Relaxed crystal structures

PrOs4As12 (Im-3), relaxed in r2SCAN:
{"group": "Im-3", "cell": {"a": 8.572}, "sites": [["Pr", "2a", 0, 0, 0], ["Os", "8c", 0.25, 0.25, 0.25], ["As", "24g", 0, 0.149, 0.3486]]}

LaRu3RhAs12 (R-3), relaxed in r2SCAN:
{"group": "R-3", "cell": {"a": 12.08, "c": 7.413}, "sites": [["La", "3a", 0, 0, 0], ["Rh", "3b", 0, 0, 0.5], ["Ru", "9d", 0.5, 0, 0.5], ["As", "18f", 0.1671, 0.1841, 0.331], ["As", "18f", 0.0663, 0.2822, 0.1321]]}

La3CrRu9Rh2As36 (P-3), relaxed in r2SCAN:
{"group": "P-3", "cell": {"a": 12.097, "c": 7.418}, "sites": [["La", "1a", 0, 0, 0], ["La", "2d", "1/3", "2/3", 0.6682], ["Cr", "1b", 0, 0, 0.5], ["Rh", "2d", "1/3", "2/3", 0.1668], ["Ru", "3f", 0.5, 0, 0.5], ["Ru", "6g", 0.1669, 0.3343, 0.8336], ["As", "6g", 0.1682, 0.1861, 0.329], ["As", "6g", 0.8338, 0.5172, 0.6643], ["As", "6g", 0.5005, 0.851, 0.998], ["As", "6g", 0.0667, 0.2829, 0.1324], ["As", "6g", 0.7326, 0.6149, 0.4652], ["As", "6g", 0.3998, 0.9488, 0.7992]]}

CrRuRh2InAs12 (P-1), relaxed in r2SCAN:
{"group": "P-1", "cell": {"a": 7.463, "b": 7.455, "c": 7.443, "alpha": 109.59, "beta": 109.61, "gamma": 109.63}, "sites": [["In", "1a", 0, 0, 0], ["Cr", "1h", 0.5, 0.5, 0.5], ["Ru", "1b", 0, 0, 0.5], ["Rh", "1c", 0, 0.5, 0], ["Rh", "1d", 0.5, 0, 0], ["As", "2i", 0.4973, 0.3487, 0.1417], ["As", "2i", 0.1415, 0.497, 0.3488], ["As", "2i", 0.3463, 0.1414, 0.497], ["As", "2i", 0.2022, 0.3473, 0.8526], ["As", "2i", 0.8556, 0.202, 0.3501], ["As", "2i", 0.3497, 0.8548, 0.2042]]}

La4Ru12Rh3SbAs48 (R-3), relaxed in r2SCAN:
{"group": "R-3", "cell": {"a": 12.173, "c": 29.749}, "sites": [["Sb", "3a", 0, 0, 0], ["La", "6c", 0, 0, 0.1297], ["La", "6c", 0, 0, 0.3761], ["Rh", "6c", 0, 0, 0.2496], ["Rh", "3b", 0, 0, 0.5], ["Ru", "9e", 0.5, 0, 0], ["Ru", "9d", 0.5, 0, 0.5], ["Ru", "18f", 0.4996, 0.9974, 0.2494], ["As", "18f", 0.1799, 0.2031, 0.9545], ["As", "18f", 0.1681, 0.1849, 0.2079], ["As", "18f", 0.1667, 0.1838, 0.4579], ["As", "18f", 0.1668, 0.1822, 0.7076], ["As", "18f", 0.0664, 0.2842, 0.9078], ["As", "18f", 0.0662, 0.2824, 0.1582], ["As", "18f", 0.0673, 0.2814, 0.4082], ["As", "18f", 0.0638, 0.2748, 0.6573]]}

La4Ru12Rh3As49 (R-3), relaxed in r2SCAN:
{"group": "R-3", "cell": {"a": 12.147, "c": 29.687}, "sites": [["As", "3a", 0, 0, 0], ["La", "6c", 0, 0, 0.128], ["La", "6c", 0, 0, 0.3757], ["Rh", "6c", 0, 0, 0.2496], ["Rh", "3b", 0, 0, 0.5], ["Ru", "9e", 0.5, 0, 0], ["Ru", "9d", 0.5, 0, 0.5], ["Ru", "18f", 0.5, 0.9984, 0.2496], ["As", "18f", 0.1764, 0.1977, 0.9561], ["As", "18f", 0.1679, 0.1847, 0.2078], ["As", "18f", 0.1669, 0.184, 0.4579], ["As", "18f", 0.1672, 0.1827, 0.7078], ["As", "18f", 0.0669, 0.2837, 0.908], ["As", "18f", 0.0661, 0.2824, 0.1581], ["As", "18f", 0.0667, 0.2821, 0.4081], ["As", "18f", 0.0644, 0.277, 0.6576]]}

La4Ru11Rh4GeAs48 (R-3), relaxed in r2SCAN:
{"group": "R-3", "cell": {"a": 12.148, "c": 29.65}, "sites": [["Ge", "3a", 0, 0, 0], ["La", "6c", 0, 0, 0.1304], ["La", "6c", 0, 0, 0.3762], ["Ru", "6c", 0, 0, 0.2499], ["Rh", "3b", 0, 0, 0.5], ["Rh", "9e", 0.5, 0, 0], ["Ru", "9d", 0.5, 0, 0.5], ["Ru", "18f", 0.4996, 0.9978, 0.2498], ["As", "18f", 0.1734, 0.1933, 0.9562], ["As", "18f", 0.1672, 0.1831, 0.2084], ["As", "18f", 0.1672, 0.1842, 0.4579], ["As", "18f", 0.1645, 0.182, 0.7082], ["As", "18f", 0.0667, 0.2824, 0.9082], ["As", "18f", 0.0659, 0.2821, 0.1582], ["As", "18f", 0.0663, 0.2819, 0.4089], ["As", "18f", 0.0665, 0.2781, 0.6579]]}

La4MgRu9Rh6As48 (R-3), relaxed in r2SCAN:
{"group": "R-3", "cell": {"a": 12.149, "c": 29.688}, "sites": [["Mg", "3a", 0, 0, 0], ["La", "6c", 0, 0, 0.1278], ["La", "6c", 0, 0, 0.3745], ["Ru", "6c", 0, 0, 0.2499], ["Ru", "3b", 0, 0, 0.5], ["Ru", "9e", 0.5, 0, 0], ["Ru", "9d", 0.5, 0, 0.5], ["Rh", "18f", 0.4996, 0.9972, 0.2495], ["As", "18f", 0.1717, 0.1923, 0.9554], ["As", "18f", 0.1664, 0.1823, 0.208], ["As", "18f", 0.1636, 0.1825, 0.4582], ["As", "18f", 0.1656, 0.1808, 0.7077], ["As", "18f", 0.0695, 0.2845, 0.9083], ["As", "18f", 0.0659, 0.282, 0.1589], ["As", "18f", 0.0684, 0.2823, 0.4083], ["As", "18f", 0.0651, 0.2791, 0.6588]]}

La3MgRu9Rh6InAs48 (R-3), relaxed in r2SCAN:
{"group": "R-3", "cell": {"a": 24.308, "c": 7.406}, "sites": [["In", "3a", 0, 0, 0], ["La", "9e", 0.5, 0, 0], ["Mg", "3b", 0, 0, 0.5], ["Ru", "9d", 0.5, 0, 0.5], ["Rh", "18f", 0.8307, 0.9145, 0.1671], ["Ru", "18f", 0.7497, -0.0002, 0.4997], ["As", "18f", 0.9133, 0.9024, 0.3214], ["As", "18f", 0.4163, 0.9094, 0.3333], ["As", "18f", 0.9183, 0.4086, 0.333], ["As", "18f", 0.417, 0.4088, 0.3327], ["As", "18f", 0.9656, 0.8573, 0.1344], ["As", "18f", 0.4675, 0.8604, 0.1379], ["As", "18f", 0.9672, 0.3588, 0.1325], ["As", "18f", 0.4652, 0.3586, 0.133]]}

La4Ru15SbAs45Te3 (R3), relaxed in r2SCAN:
{"group": "R3", "cell": {"a": 12.237, "c": 30.004}, "sites": [["Sb", "3a", 0, 0, 0.9764], ["La", "3a", 0, 0, 0.1351], ["La", "3a", 0, 0, 0.8632], ["La", "3a", 0, 0, 0.3772], ["La", "3a", 0, 0, 0.6221], ["Ru", "3a", 0, 0, 0.2501], ["Ru", "3a", 0, 0, 0.7501], ["Ru", "3a", 0, 0, 0.5005], ["Ru", "9b", 0.4988, 0.0008, 0], ["Ru", "9b", 0.4999, -0.0001, 0.4999], ["Ru", "9b", 0.4984, 0.9954, 0.2495], ["Ru", "9b", 0.506, 0.0081, 0.7513], ["As", "9b", 0.1889, 0.2161, 0.9514], ["Te", "9b", 0.8365, 0.8156, 0.0461], ["As", "9b", 0.1678, 0.1843, 0.209], ["As", "9b", 0.8311, 0.8151, 0.7908], ["As", "9b", 0.1626, 0.1819, 0.4588], ["As", "9b", 0.8345, 0.8184, 0.5414], ["As", "9b", 0.1648, 0.1778, 0.7076], ["As", "9b", 0.8349, 0.8208, 0.2923], ["As", "9b", 0.0657, 0.2876, 0.907], ["As", "9b", 0.9382, 0.7067, 0.0948], ["As", "9b", 0.0677, 0.2843, 0.1586], ["As", "9b", 0.932, 0.7167, 0.8417], ["As", "9b", 0.0671, 0.2806, 0.4082], ["As", "9b", 0.9305, 0.7191, 0.5917], ["As", "9b", 0.0626, 0.2699, 0.6561], ["As", "9b", 0.9393, 0.7293, 0.3432]]}

LaOs3IrAs12 (R-3), relaxed in r2SCAN:
{"group": "R-3", "cell": {"a": 12.113, "c": 7.433}, "sites": [["La", "3a", 0, 0, 0], ["Ir", "3b", 0, 0, 0.5], ["Os", "9d", 0.5, 0, 0.5], ["As", "18f", 0.1666, 0.184, 0.3303], ["As", "18f", 0.0663, 0.2817, 0.1322]]}

La4Os12Ir3As49 (R-3), relaxed in r2SCAN:
{"group": "R-3", "cell": {"a": 12.174, "c": 29.767}, "sites": [["As", "3a", 0, 0, 0], ["La", "6c", 0, 0, 0.1275], ["La", "6c", 0, 0, 0.3757], ["Ir", "6c", 0, 0, 0.2497], ["Ir", "3b", 0, 0, 0.5], ["Os", "9e", 0.5, 0, 0], ["Os", "9d", 0.5, 0, 0.5], ["Os", "18f", 0.5002, 0.9986, 0.2497], ["As", "18f", 0.1753, 0.197, 0.9561], ["As", "18f", 0.1673, 0.1844, 0.2077], ["As", "18f", 0.1667, 0.1838, 0.4577], ["As", "18f", 0.1668, 0.1827, 0.7076], ["As", "18f", 0.0668, 0.2831, 0.908], ["As", "18f", 0.066, 0.2817, 0.1581], ["As", "18f", 0.0668, 0.2815, 0.4082], ["As", "18f", 0.0646, 0.2769, 0.6576]]}

La4Os12Ir3As49 (R-3), relaxed in PBEsol:
{"group": "R-3", "cell": {"a": 12.113, "c": 29.614}, "sites": [["As", "3a", 0, 0, 0], ["La", "6c", 0, 0, 0.1275], ["La", "6c", 0, 0, 0.3758], ["Ir", "6c", 0, 0, 0.2497], ["Ir", "3b", 0, 0, 0.5], ["Os", "9e", 0.5, 0, 0], ["Os", "9d", 0.5, 0, 0.5], ["Os", "18f", 0.5, 0.9987, 0.2497], ["As", "18f", 0.1752, 0.1964, 0.9563], ["As", "18f", 0.1675, 0.184, 0.2078], ["As", "18f", 0.1667, 0.1834, 0.4578], ["As", "18f", 0.1668, 0.1823, 0.7077], ["As", "18f", 0.0664, 0.2832, 0.9079], ["As", "18f", 0.0657, 0.2815, 0.158], ["As", "18f", 0.0664, 0.2815, 0.408], ["As", "18f", 0.0642, 0.2766, 0.6574]]}

La4Os12Ir3As49 (R3), relaxed in r2SCAN:
{"group": "R3", "cell": {"a": 12.185, "c": 29.731}, "sites": [["As", "3a", 0, 0, 0.985], ["La", "3a", 0, 0, 0.1162], ["La", "3a", 0, 0, 0.8562], ["La", "3a", 0, 0, 0.3598], ["La", "3a", 0, 0, 0.6096], ["Os", "3a", 0, 0, 0.2351], ["Os", "3a", 0, 0, 0.7359], ["Os", "3a", 0, 0, 0.4852], ["Os", "9b", 0.4997, -0.0005, -0.0143], ["Os", "9b", 0.5004, 0.0006, 0.4853], ["Os", "9b", 0.5003, 0.9991, 0.2353], ["Ir", "9b", 0.4999, 0.0017, 0.7359], ["As", "9b", 0.1755, 0.1969, 0.9416], ["As", "9b", 0.8252, 0.8028, 0.0293], ["As", "9b", 0.1672, 0.1836, 0.1938], ["As", "9b", 0.8332, 0.817, 0.7775], ["As", "9b", 0.1642, 0.1825, 0.4438], ["As", "9b", 0.8344, 0.8183, 0.5276], ["As", "9b", 0.1656, 0.1806, 0.6933], ["As", "9b", 0.8338, 0.8189, 0.2774], ["As", "9b", 0.0662, 0.2825, 0.8935], ["As", "9b", 0.9315, 0.7158, 0.0773], ["As", "9b", 0.0662, 0.2819, 0.1446], ["As", "9b", 0.9343, 0.7183, 0.8274], ["As", "9b", 0.0689, 0.2824, 0.3939], ["As", "9b", 0.9332, 0.7193, 0.5773], ["As", "9b", 0.0642, 0.277, 0.643], ["As", "9b", 0.9356, 0.7233, 0.3271]]}
